Relaxed structures from a DFT study of an O vacancy in amorphous Ga-Zn oxide (Ga:Zn = 2:1)

They can include metastable forms and reference structures, such as a clean host or a free molecule. Learned potentials proposed many of the starting structures, and made any amorphous part.

A periodic cell (Ga48O95Zn24, charge +2), relaxed in r2SCAN:
167
Lattice="12.9388 0 0 0 12.9388 0 0 0 12.9388" pbc="T T T"
Zn 0.4 3.023 0.028
Ga 5.332 4.359 0.142
O 4.197 8.357 0.2
O 1.141 8.858 0.213
O 9.845 12.349 0.226
Ga 9.309 1.135 0.291
Zn 3.828 12.706 0.532
O 8.881 4.942 0.582
Ga 5.161 9.736 0.941
Ga 4.218 6.734 1.024
O 6.882 9.066 0.997
Zn 10.429 3.771 1.052
O 5.885 5.868 1.121
Ga 9.97 6.345 1.148
Ga 0.992 7.265 1.117
O 11.574 10.162 1.074
O 5.247 2.876 1.182
Ga 6.356 1.41 1.388
O 1.903 12.434 1.383
O 10.333 1.963 1.597
Ga 10.591 11.633 1.694
O 5.144 0.114 1.813
O 9.687 8.016 1.822
O 0.303 2.66 1.956
O 2.582 6.949 1.978
O 12.099 12.638 2.193
O 12.502 7.393 2.262
Ga 11.329 8.767 2.257
O 10.706 5.179 2.413
Zn 7.844 8.182 2.404
Ga 11.865 1.513 2.538
O 4.767 9.794 2.72
O 3.013 4.114 2.779
Ga 0.825 11.946 2.785
O 9.234 11.448 2.934
O 7.378 1.311 3.02
Zn 6.342 5.507 2.986
Zn 4.51 2.989 3.141
Ga 1.295 3.595 3.215
O 1.079 10.108 3.16
Zn 2.988 10.065 3.26
O 4.699 6.559 3.402
Ga 2.813 5.845 3.477
O 8.06 6.355 3.551
Ga 7.995 12.633 3.728
Zn 4.761 12.791 3.733
O 6.094 3.869 3.849
Ga 9.428 5.078 3.783
O 0.939 5.311 3.751
O 11.285 9.518 3.947
Zn 12.273 6.315 3.969
O 7.548 9.093 4.108
Ga 5.887 10.024 4.23
O 11.847 1.73 4.349
O 8.976 3.392 4.274
O 6.455 11.762 4.273
O 4.468 1.585 4.434
Ga 7.256 2.643 4.434
Zn 9.415 10.078 4.351
O 3.457 11.507 4.427
O 0.937 12.649 4.465
Ga 0.097 9.452 4.651
O 1.462 2.813 4.888
O 10.65 5.797 4.991
O 9.027 0.427 5.082
Ga 4.706 7.16 5.133
Zn 10.145 2.103 5.169
Zn 7.7 7.488 5.23
O 0.283 7.694 5.189
Ga 0.492 1.27 5.31
O 3.005 6.386 5.314
O 4.832 8.994 5.402
Ga 2.227 11.697 5.774
O 0.885 10.363 6.039
Zn 3.731 1.75 6.128
O 6.175 6.635 6.087
O 9.161 10.65 6.136
O 7.144 2.277 6.263
Ga 1.51 6.863 6.264
O 2.04 0.489 6.604
Ga 1.297 3.649 6.577
Ga 9.813 6.06 6.56
O 9.125 7.799 6.568
Ga 9.155 12.418 6.63
O 8.309 5.008 6.939
O 0.11 2.203 7.004
O 10.222 2.543 7.059
O 3.05 3.372 7.061
O 0.664 5.346 7.086
Zn 4.097 9.201 7.243
O 3.329 10.952 7.239
Zn 8.49 3.157 7.438
Ga 9.152 9.411 7.497
O 10.701 12.81 7.543
O 4.807 0.79 7.568
Ga 6.58 1.19 7.617
Ga 6.675 5.683 7.569
O 2.335 7.915 7.584
Zn 0.981 9.357 7.683
O 7.599 12.569 7.678
Ga 11.492 1.607 7.969
O 10.648 5.638 8.129
O 5.609 4.425 8.333
O 12.668 7.823 8.319
Ga 1.464 0.818 8.357
Ga 12.428 6.04 8.448
Ga 4.061 12.225 8.351
O 7.619 9.71 8.48
O 10.578 10.057 8.487
Ga 3.827 3.899 8.643
O 4.742 7.929 8.566
Ga 11.612 11.671 8.773
O 12.731 0.308 8.906
O 7.501 6.644 8.953
O 7.388 2.141 9.109
O 0.134 10.422 9.067
Ga 7.225 11.392 9.101
Ga 3.182 7.15 9.165
O 1.78 2.354 9.327
Ga 9.259 6.22 9.327
Zn 6.504 8.277 9.285
O 2.942 5.288 9.447
Ga 11.71 8.922 9.432
O 5.376 11.483 9.441
O 2.605 12.69 9.38
O 11.601 2.448 9.733
O 10.213 7.678 9.856
Zn 0.383 3.438 10.022
Zn 6.224 3.475 9.983
O 4.34 2.823 10.119
O 12.685 5.284 10.112
Zn 1.652 11.143 10.13
O 9.115 4.836 10.533
O 3.135 9.964 10.529
O 10.963 12.155 10.463
O 7.93 12.165 10.575
Zn 7.996 1.116 10.707
O 2.371 7.237 10.808
Ga 11.549 0.878 10.895
Ga 2.831 2.145 10.891
Zn 10.367 3.48 10.865
Ga 4.824 10.495 10.948
O 6.194 9.235 10.971
O 11.756 9.11 11.279
Ga 2.394 5.454 11.45
O 9.825 1.676 11.494
Zn 9.482 11.401 11.453
O 1.73 3.6 11.616
Ga 10.105 8.161 11.637
O 6.518 4.362 11.659
O 0.676 11.412 11.839
Ga 12.253 5.671 11.891
Ga 8.007 5.366 11.966
O 8.285 7.186 11.95
Zn 2.677 8.75 11.954
O 9.086 9.634 12.004
O 2.767 0.811 12.142
O 12.796 1.227 12.223
Ga 7.452 8.825 12.222
O 11.635 3.985 12.41
Ga 12.759 9.964 12.543
O 11.01 6.816 12.605
Ga 1.162 0.006 12.699
O 3.796 5.355 12.661
O 4.754 11.102 12.703
O 0.903 5.919 12.751
O 7.539 1.373 12.911

A periodic cell (Ga48O95Zn24, charge +2), relaxed in HSE06:
167
Lattice="12.9388 0 0 0 12.9388 0 0 0 12.9388" pbc="T T T"
Zn 0.399 3.02 0.029
Ga 5.339 4.357 0.139
O 4.196 8.356 0.206
O 1.135 8.844 0.209
O 9.846 12.348 0.238
Ga 9.306 1.129 0.303
Zn 3.829 12.705 0.528
O 8.889 4.949 0.567
Ga 5.168 9.728 0.94
Zn 10.427 3.772 1.049
Ga 4.207 6.721 0.996
O 6.885 9.06 0.985
O 5.862 5.862 1.127
Ga 9.978 6.342 1.142
Ga 0.992 7.253 1.112
O 11.578 10.163 1.08
O 5.259 2.878 1.177
Ga 6.356 1.412 1.395
O 1.897 12.446 1.384
O 10.338 1.963 1.592
Ga 10.6 11.634 1.7
O 5.135 0.13 1.813
O 9.7 8.009 1.819
O 0.301 2.668 1.962
O 2.585 6.922 1.961
O 12.101 12.641 2.201
O 12.505 7.39 2.257
Ga 11.335 8.765 2.255
O 10.691 5.175 2.409
Zn 7.861 8.198 2.398
Ga 11.868 1.515 2.536
O 4.777 9.801 2.716
O 3.01 4.108 2.795
Ga 0.831 11.958 2.793
O 9.246 11.46 2.942
O 7.379 1.307 3.026
Zn 6.333 5.509 2.993
Zn 4.512 2.987 3.146
Ga 1.293 3.601 3.219
O 1.085 10.121 3.166
Zn 3 10.075 3.269
O 4.693 6.554 3.418
Ga 2.821 5.841 3.476
O 8.059 6.35 3.551
O 0.945 5.316 3.746
Ga 7.995 12.633 3.733
Zn 4.766 12.797 3.739
O 6.104 3.861 3.841
Ga 9.426 5.08 3.785
O 11.297 9.511 3.944
Zn 12.285 6.324 3.98
O 7.556 9.095 4.102
Ga 5.898 10.018 4.221
O 11.846 1.727 4.342
O 8.976 3.397 4.286
O 6.46 11.754 4.266
O 4.47 1.587 4.443
Ga 7.261 2.642 4.436
Zn 9.436 10.092 4.36
O 3.442 11.524 4.422
O 0.926 12.657 4.472
Ga 0.106 9.457 4.648
O 1.445 2.824 4.891
O 10.645 5.807 4.987
O 9.02 0.422 5.091
Ga 4.704 7.158 5.139
Zn 10.148 2.095 5.167
Zn 7.697 7.49 5.224
O 0.292 7.704 5.197
Ga 0.487 1.279 5.308
O 3.002 6.393 5.312
O 4.84 8.991 5.392
Ga 2.225 11.707 5.776
O 0.889 10.367 6.036
Zn 3.736 1.749 6.14
O 6.172 6.642 6.093
O 9.163 10.654 6.143
O 7.146 2.273 6.268
Ga 1.513 6.859 6.266
O 2.043 0.495 6.604
Ga 1.291 3.644 6.582
Ga 9.814 6.077 6.555
O 9.123 7.809 6.565
Ga 9.144 12.419 6.638
O 8.314 5.022 6.935
O 0.102 2.205 6.995
O 10.229 2.527 7.063
O 3.041 3.375 7.069
O 0.662 5.346 7.084
Zn 4.097 9.21 7.23
O 3.345 10.967 7.227
Zn 8.502 3.167 7.401
Ga 9.152 9.416 7.499
O 4.815 0.79 7.58
Ga 6.584 1.197 7.632
Ga 6.681 5.689 7.566
O 2.326 7.914 7.584
O 10.676 12.803 7.565
Zn 0.956 9.351 7.673
O 7.591 12.57 7.683
Ga 11.495 1.587 7.97
O 10.645 5.659 8.12
O 5.606 4.442 8.332
O 12.666 7.818 8.333
Ga 1.468 0.805 8.355
Ga 12.426 6.038 8.446
Ga 4.066 12.227 8.353
O 7.622 9.717 8.479
O 10.582 10.05 8.487
Ga 3.828 3.916 8.636
O 4.731 7.944 8.564
Ga 11.607 11.668 8.78
O 12.732 0.291 8.859
O 7.508 6.65 8.944
O 7.368 2.13 9.13
O 0.128 10.416 9.07
Ga 7.22 11.394 9.1
Ga 3.18 7.158 9.159
O 1.765 2.335 9.332
Ga 9.261 6.227 9.326
Zn 6.498 8.28 9.279
O 2.942 5.298 9.437
Ga 11.71 8.923 9.439
O 5.375 11.483 9.448
O 2.604 12.677 9.371
O 11.596 2.417 9.741
O 10.218 7.676 9.861
Zn 0.371 3.422 10.025
Zn 6.208 3.48 9.981
O 4.322 2.837 10.111
O 12.669 5.271 10.103
Zn 1.65 11.137 10.136
O 9.122 4.839 10.524
O 3.139 9.973 10.547
O 10.973 12.158 10.472
O 7.934 12.158 10.569
Zn 7.973 1.107 10.726
O 2.383 7.232 10.805
Ga 11.524 0.879 10.924
Ga 2.823 2.15 10.885
Zn 10.367 3.474 10.862
O 6.194 9.232 10.973
Ga 4.828 10.495 10.954
O 11.756 9.108 11.284
Ga 2.398 5.451 11.437
O 9.816 1.676 11.509
Zn 9.479 11.402 11.461
O 1.725 3.602 11.608
Ga 10.108 8.156 11.636
O 6.526 4.364 11.66
Ga 12.255 5.665 11.883
O 8.285 7.184 11.94
O 0.682 11.404 11.853
Ga 8.016 5.366 11.955
Zn 2.679 8.744 11.954
O 9.088 9.626 11.999
O 2.762 0.814 12.132
O 12.796 1.22 12.226
Ga 7.456 8.822 12.214
O 11.636 3.984 12.405
Ga 12.76 9.957 12.547
O 3.802 5.344 12.64
O 11.011 6.807 12.597
Ga 1.165 0.003 12.696
O 0.902 5.921 12.735
O 4.762 11.097 12.708
O 7.54 1.358 12.924

A periodic cell (Ga48O95Zn24, charge +2), relaxed in r2SCAN:
167
Lattice="12.9388 0 0 0 12.9388 0 0 0 12.9388" pbc="T T T"
Ga 5.337 4.366 0.133
O 4.205 8.362 0.187
O 1.156 8.842 0.211
O 9.888 12.335 0.222
Ga 9.33 1.111 0.319
Zn 3.825 12.694 0.519
O 8.886 4.937 0.579
Ga 5.179 9.731 0.929
Zn 10.428 3.75 1.014
Ga 4.215 6.734 0.998
O 6.902 9.064 0.99
O 5.878 5.877 1.113
Ga 0.995 7.24 1.096
O 11.6 10.139 1.073
O 5.264 2.876 1.167
Ga 9.994 6.316 1.175
Ga 6.347 1.4 1.39
O 1.918 12.434 1.377
O 10.341 1.953 1.621
Ga 10.621 11.607 1.691
O 5.121 0.124 1.817
O 9.709 7.992 1.833
O 0.35 2.652 1.914
O 2.587 6.934 1.959
O 12.502 7.355 2.244
O 12.132 12.616 2.172
Ga 11.349 8.748 2.259
O 10.688 5.112 2.428
Zn 7.867 8.182 2.396
Ga 11.922 1.498 2.478
O 4.789 9.787 2.709
O 3.036 4.111 2.758
Ga 0.855 11.929 2.785
O 9.263 11.428 2.932
O 7.402 1.292 2.998
Zn 6.357 5.532 2.971
Zn 4.531 3.009 3.129
Ga 1.317 3.587 3.19
O 1.109 10.092 3.159
Zn 3.018 10.059 3.264
O 4.707 6.564 3.401
Ga 2.83 5.841 3.464
O 8.079 6.34 3.555
O 0.957 5.296 3.733
Ga 8.015 12.606 3.707
Zn 4.792 12.801 3.741
O 6.122 3.888 3.818
Ga 9.418 5.033 3.813
O 11.313 9.512 3.945
Zn 12.294 6.297 3.961
O 7.565 9.08 4.102
Ga 5.909 10.011 4.215
O 11.926 1.741 4.284
O 6.474 11.748 4.252
Ga 7.152 2.566 4.438
O 8.922 3.377 4.421
Zn 9.441 10.057 4.363
O 3.466 11.541 4.394
O 4.703 1.625 4.466
O 0.942 12.626 4.47
Ga 0.125 9.445 4.653
O 1.534 2.802 4.857
Zn 10.212 2.012 5.05
O 10.676 5.796 4.967
O 9.017 0.426 5.068
Ga 4.699 7.173 5.127
Zn 7.698 7.467 5.226
O 0.295 7.684 5.184
Ga 0.549 1.271 5.286
O 3.009 6.378 5.303
O 4.816 9.011 5.379
Ga 2.264 11.695 5.771
O 0.929 10.351 6.036
Zn 3.833 1.754 6.127
O 6.157 6.675 6.105
O 9.158 10.684 6.124
O 7.126 2.286 6.3
Ga 1.524 6.86 6.264
Ga 9.878 6.182 6.529
O 9.169 7.884 6.505
O 2.123 0.504 6.566
Ga 1.346 3.642 6.554
Ga 9.136 12.444 6.637
O 8.328 5.157 6.809
O 10.323 2.526 6.941
Zn 8.653 3.311 6.874
O 0.16 2.198 6.969
O 3.098 3.374 7.042
O 0.686 5.333 7.071
Zn 4.127 9.21 7.242
O 3.379 10.968 7.223
Ga 9.167 9.455 7.49
O 4.855 0.809 7.581
Ga 6.688 5.697 7.561
O 2.358 7.916 7.574
O 10.677 12.81 7.555
Ga 6.629 1.249 7.739
Zn 1.003 9.351 7.684
O 7.611 12.589 7.705
Ga 11.522 1.579 7.935
O 10.658 5.654 8.093
Ga 1.507 0.817 8.31
O 5.644 4.428 8.332
O 12.685 7.81 8.305
Ga 4.102 12.244 8.343
Ga 12.447 6.025 8.432
O 7.637 9.718 8.479
O 10.608 10.057 8.48
Ga 3.855 3.913 8.631
O 4.761 7.943 8.571
O 12.773 0.274 8.788
Ga 11.639 11.671 8.755
O 7.536 6.654 8.928
O 0.158 10.405 9.07
Ga 7.247 11.399 9.114
Ga 3.199 7.16 9.159
O 7.258 2.014 9.323
O 1.779 2.346 9.302
Ga 9.286 6.217 9.318
Zn 6.529 8.279 9.284
O 2.954 5.3 9.422
Ga 11.734 8.914 9.429
O 5.396 11.487 9.445
O 2.631 12.693 9.361
O 11.594 2.393 9.716
O 10.242 7.669 9.855
Zn 0.369 3.408 9.998
Zn 6.227 3.476 10.006
O 4.325 2.858 10.126
O 12.675 5.256 10.091
Zn 1.675 11.152 10.118
O 9.141 4.847 10.532
O 3.152 9.966 10.524
O 11.012 12.148 10.457
O 7.943 12.088 10.629
Zn 10.335 3.44 10.822
O 2.376 7.237 10.797
Ga 11.504 0.879 10.941
Zn 7.857 1.035 10.866
Ga 2.828 2.138 10.867
Ga 4.843 10.493 10.942
O 6.212 9.229 10.971
O 11.78 9.089 11.278
Ga 2.4 5.447 11.422
Zn 9.537 11.374 11.443
O 9.821 1.667 11.53
O 1.728 3.597 11.584
Ga 10.127 8.137 11.642
O 6.531 4.383 11.663
O 0.702 11.398 11.837
Ga 12.247 5.644 11.872
O 8.299 7.191 11.928
Zn 2.685 8.751 11.942
Ga 8.026 5.375 11.961
O 9.129 9.62 12.027
O 2.765 0.81 12.127
O 12.792 1.216 12.233
Ga 7.48 8.835 12.215
O 11.632 3.956 12.383
Ga 12.78 9.951 12.536
O 3.797 5.351 12.642
O 11.018 6.788 12.614
Ga 1.166 0 12.693
O 0.902 5.901 12.725
O 4.775 11.105 12.698
O 7.548 1.316 12.932
Zn 0.418 3.027 12.935

A periodic cell (Ga48O95Zn24, charge +2), relaxed in HSE06:
167
Lattice="12.9388 0 0 0 12.9388 0 0 0 12.9388" pbc="T T T"
O 7.556 1.312 0.003
Zn 0.415 3.021 0.002
Ga 5.345 4.362 0.132
O 4.208 8.357 0.19
O 1.153 8.833 0.207
O 9.882 12.332 0.237
Ga 9.334 1.108 0.322
Zn 3.832 12.694 0.516
O 8.895 4.938 0.56
Ga 5.188 9.723 0.926
Zn 10.433 3.753 1.02
Ga 4.21 6.721 0.973
O 6.905 9.057 0.977
O 5.859 5.865 1.123
Ga 1.002 7.236 1.096
O 11.6 10.139 1.075
O 5.274 2.874 1.16
Ga 9.991 6.316 1.159
Ga 6.354 1.402 1.395
O 1.916 12.441 1.371
O 10.352 1.952 1.612
Ga 10.629 11.61 1.698
O 5.128 0.132 1.811
O 9.717 7.986 1.829
O 0.344 2.66 1.928
O 2.596 6.913 1.947
O 12.512 7.363 2.241
O 12.136 12.619 2.178
Ga 11.353 8.746 2.254
O 10.675 5.123 2.419
Zn 7.879 8.196 2.393
Ga 11.924 1.497 2.485
O 4.798 9.79 2.703
O 3.034 4.106 2.776
Ga 0.864 11.94 2.785
O 9.276 11.441 2.941
O 7.403 1.29 3.008
Zn 6.346 5.521 2.983
Zn 4.529 2.993 3.131
Ga 1.316 3.595 3.199
O 1.113 10.106 3.16
Zn 3.026 10.059 3.267
O 4.704 6.552 3.422
Ga 2.839 5.838 3.465
O 8.074 6.335 3.555
O 0.965 5.307 3.725
Ga 8.015 12.607 3.715
Zn 4.789 12.797 3.739
O 6.132 3.86 3.808
Ga 9.425 5.051 3.811
O 11.322 9.504 3.939
Zn 12.309 6.314 3.97
O 7.57 9.084 4.097
Ga 5.915 10.007 4.208
O 6.478 11.742 4.245
O 11.921 1.72 4.288
Ga 7.203 2.582 4.432
O 8.948 3.389 4.413
Zn 9.459 10.072 4.37
O 3.461 11.531 4.398
O 4.617 1.607 4.457
O 0.952 12.64 4.463
Ga 0.131 9.453 4.644
O 1.501 2.82 4.869
O 10.673 5.817 4.965
O 9.015 0.423 5.075
Zn 10.219 2.012 5.068
Ga 4.701 7.165 5.137
Zn 7.696 7.473 5.222
O 0.307 7.699 5.192
Ga 0.548 1.274 5.291
O 3.007 6.388 5.304
O 4.833 9.001 5.375
Ga 2.261 11.702 5.768
O 0.923 10.361 6.028
Zn 3.816 1.753 6.139
O 6.16 6.67 6.108
O 9.168 10.686 6.132
O 7.134 2.283 6.292
Ga 1.526 6.859 6.267
Ga 9.875 6.187 6.527
O 9.162 7.885 6.511
O 2.101 0.502 6.572
Ga 1.331 3.639 6.567
Ga 9.136 12.444 6.642
O 8.335 5.154 6.82
Zn 8.648 3.307 6.905
O 0.148 2.199 6.971
O 10.315 2.515 6.959
O 3.081 3.378 7.055
O 0.683 5.337 7.074
Zn 4.124 9.219 7.23
O 3.384 10.978 7.214
Ga 9.166 9.456 7.492
O 4.856 0.803 7.581
Ga 6.696 5.7 7.562
O 2.347 7.918 7.576
O 10.667 12.806 7.569
Ga 6.626 1.246 7.729
Zn 0.977 9.35 7.669
O 7.608 12.591 7.703
Ga 11.52 1.57 7.941
O 10.657 5.673 8.088
Ga 1.499 0.804 8.319
O 5.641 4.441 8.33
O 12.679 7.81 8.315
Ga 4.101 12.243 8.343
Ga 12.444 6.029 8.434
O 7.636 9.728 8.473
O 10.606 10.051 8.482
Ga 3.855 3.929 8.626
O 4.751 7.955 8.567
O 12.764 0.266 8.779
Ga 11.63 11.668 8.765
O 7.541 6.658 8.924
O 0.149 10.404 9.068
Ga 7.241 11.403 9.108
Ga 3.197 7.168 9.153
O 7.242 2.009 9.319
O 1.764 2.328 9.312
Ga 9.287 6.223 9.318
Zn 6.523 8.285 9.275
O 2.957 5.311 9.416
Ga 11.733 8.917 9.433
O 5.395 11.486 9.447
O 2.627 12.68 9.352
O 11.591 2.38 9.721
O 10.245 7.667 9.859
Zn 0.361 3.401 10.004
Zn 6.212 3.475 10.002
O 4.309 2.87 10.117
O 12.666 5.253 10.086
Zn 1.673 11.143 10.122
O 9.143 4.844 10.518
O 3.158 9.973 10.539
O 11.011 12.149 10.465
O 7.943 12.091 10.617
Zn 10.341 3.439 10.829
O 2.389 7.234 10.794
Ga 11.501 0.877 10.947
Zn 7.857 1.034 10.864
Ga 2.821 2.147 10.865
Ga 4.849 10.492 10.945
O 6.214 9.227 10.971
O 11.782 9.088 11.28
Ga 2.405 5.447 11.413
O 9.823 1.664 11.536
Zn 9.525 11.379 11.454
O 1.724 3.602 11.58
Ga 10.132 8.137 11.638
O 6.536 4.381 11.664
O 0.704 11.392 11.846
Ga 8.033 5.37 11.946
Ga 12.254 5.644 11.869
O 8.301 7.184 11.925
Zn 2.689 8.746 11.943
O 9.127 9.611 12.016
O 2.766 0.814 12.118
O 12.799 1.211 12.228
Ga 7.484 8.826 12.207
O 11.637 3.961 12.382
Ga 12.782 9.946 12.54
O 3.806 5.341 12.622
O 11.019 6.784 12.604
O 0.905 5.909 12.715
O 4.783 11.097 12.7
Ga 1.174 12.936 12.685

A periodic cell (Ga48O95Zn24, charge +2), relaxed in r2SCAN:
167
Lattice="12.9388 0 0 0 12.9388 0 0 0 12.9388" pbc="T T T"
O 7.587 1.366 0.025
Zn 0.389 3.006 0.021
O 3.812 5.348 0.115
O 1.204 8.825 0.173
Ga 9.374 1.129 0.322
Ga 5.44 4.452 0.272
O 4.245 8.328 0.304
O 9.886 12.341 0.255
Zn 3.858 12.722 0.51
O 8.915 4.948 0.593
Ga 5.199 9.768 0.927
O 6.934 9.137 1.004
Zn 10.447 3.765 1.053
O 11.633 10.149 1.085
O 6.072 5.969 1.177
Ga 10.002 6.333 1.211
Ga 1.005 7.338 1.224
O 5.362 2.947 1.283
Ga 4.343 6.811 1.327
Ga 6.394 1.431 1.429
O 1.955 12.468 1.359
O 10.371 1.962 1.64
Ga 10.65 11.621 1.707
O 5.164 0.141 1.8
O 9.707 8.02 1.84
O 0.359 2.636 1.937
O 2.569 7.063 2.123
O 12.165 12.621 2.177
O 12.493 7.407 2.325
Ga 11.329 8.784 2.291
Zn 7.868 8.206 2.401
Ga 11.934 1.489 2.518
O 10.699 5.126 2.458
O 4.821 9.815 2.711
O 3.027 4.124 2.832
Ga 0.904 11.951 2.775
O 7.422 1.317 3.041
Zn 6.457 5.507 3.027
O 9.303 11.455 2.965
Zn 4.546 3.058 3.202
Ga 1.302 3.571 3.219
O 1.137 10.108 3.155
O 4.735 6.575 3.338
Zn 3.048 10.048 3.284
Ga 2.738 5.843 3.518
O 8.139 6.366 3.593
O 0.911 5.283 3.728
Ga 8.043 12.626 3.735
Zn 4.816 12.807 3.721
Ga 9.456 5.044 3.863
O 6.111 3.94 3.958
O 11.328 9.534 3.981
Zn 12.319 6.352 4.053
O 7.59 9.105 4.112
Ga 5.938 10.033 4.214
O 11.925 1.726 4.322
O 6.497 11.768 4.259
Zn 9.464 10.092 4.404
O 3.479 11.565 4.381
O 0.99 12.669 4.447
O 4.767 1.623 4.485
Ga 7.133 2.566 4.494
O 8.92 3.394 4.459
Ga 0.157 9.457 4.656
O 1.515 2.808 4.883
O 10.707 5.818 5.012
O 9.017 0.45 5.108
Zn 10.216 2.027 5.078
Ga 4.713 7.19 5.087
Zn 7.74 7.496 5.239
O 0.38 7.711 5.221
Ga 0.558 1.272 5.327
O 3.039 6.385 5.312
O 4.808 9.024 5.337
Ga 2.275 11.717 5.762
O 0.911 10.413 6.031
Zn 3.852 1.701 6.129
O 6.17 6.704 6.069
O 9.147 10.721 6.158
O 7.136 2.305 6.356
Ga 1.585 6.867 6.354
O 9.201 7.927 6.522
O 2.094 0.494 6.603
Ga 1.357 3.658 6.583
Ga 9.91 6.226 6.567
Ga 9.15 12.48 6.681
O 8.35 5.211 6.782
Zn 8.661 3.365 6.861
O 0.17 2.202 7.014
O 10.312 2.544 6.969
O 3.09 3.253 7.035
O 0.597 5.341 6.991
Zn 4.144 9.231 7.217
O 3.409 10.992 7.194
Ga 6.719 5.751 7.542
Ga 9.182 9.489 7.519
O 4.87 0.811 7.618
O 2.392 8.043 7.566
O 10.718 12.833 7.564
Zn 1.006 9.408 7.671
Ga 6.635 1.282 7.799
O 7.64 12.634 7.771
Ga 11.527 1.621 7.96
O 10.674 5.678 8.13
O 5.706 4.461 8.309
O 12.734 7.817 8.341
Ga 4.107 12.242 8.346
Ga 1.501 0.824 8.363
Ga 12.477 6.032 8.447
Ga 3.885 4.043 8.5
O 7.668 9.755 8.524
O 10.639 10.069 8.489
O 2.818 5.469 8.641
O 4.814 8.003 8.561
Ga 11.652 11.688 8.781
O 12.761 0.315 8.895
O 7.572 6.689 8.921
Ga 3.273 7.147 9.1
O 0.172 10.428 9.081
Ga 7.249 11.427 9.158
Zn 6.563 8.307 9.303
O 7.184 2.039 9.41
O 1.747 2.341 9.386
Ga 9.308 6.243 9.357
Ga 11.76 8.924 9.443
O 2.631 12.66 9.37
O 5.386 11.466 9.458
O 11.602 2.462 9.725
O 10.269 7.693 9.886
Zn 0.387 3.482 10.018
Zn 6.194 3.555 10.039
O 4.247 3.142 10.139
O 12.694 5.31 10.138
Zn 1.711 11.104 10.139
O 3.144 9.844 10.535
O 11.008 12.159 10.476
O 9.139 4.868 10.561
O 7.92 12.111 10.685
Ga 11.558 0.897 10.891
Zn 7.849 1.062 10.916
Ga 2.857 2.241 10.889
Zn 10.335 3.461 10.857
O 2.696 6.966 10.869
Ga 4.824 10.452 10.933
O 6.215 9.219 11.005
O 11.821 9.103 11.295
O 9.861 1.672 11.534
Zn 9.538 11.407 11.467
O 1.76 3.671 11.672
O 6.51 4.459 11.707
Ga 10.16 8.168 11.671
O 0.744 11.414 11.845
Ga 2.42 5.442 11.88
Ga 12.264 5.677 11.921
O 8.331 7.221 11.949
Ga 8.036 5.412 11.995
Zn 2.78 8.594 11.964
O 9.153 9.646 12.039
O 2.817 0.878 12.12
O 12.832 1.231 12.205
Ga 7.507 8.861 12.235
O 11.654 3.985 12.412
Ga 12.827 9.966 12.549
Ga 1.219 0.031 12.666
O 11.04 6.821 12.659
O 4.74 11.103 12.677
O 0.878 5.955 12.879
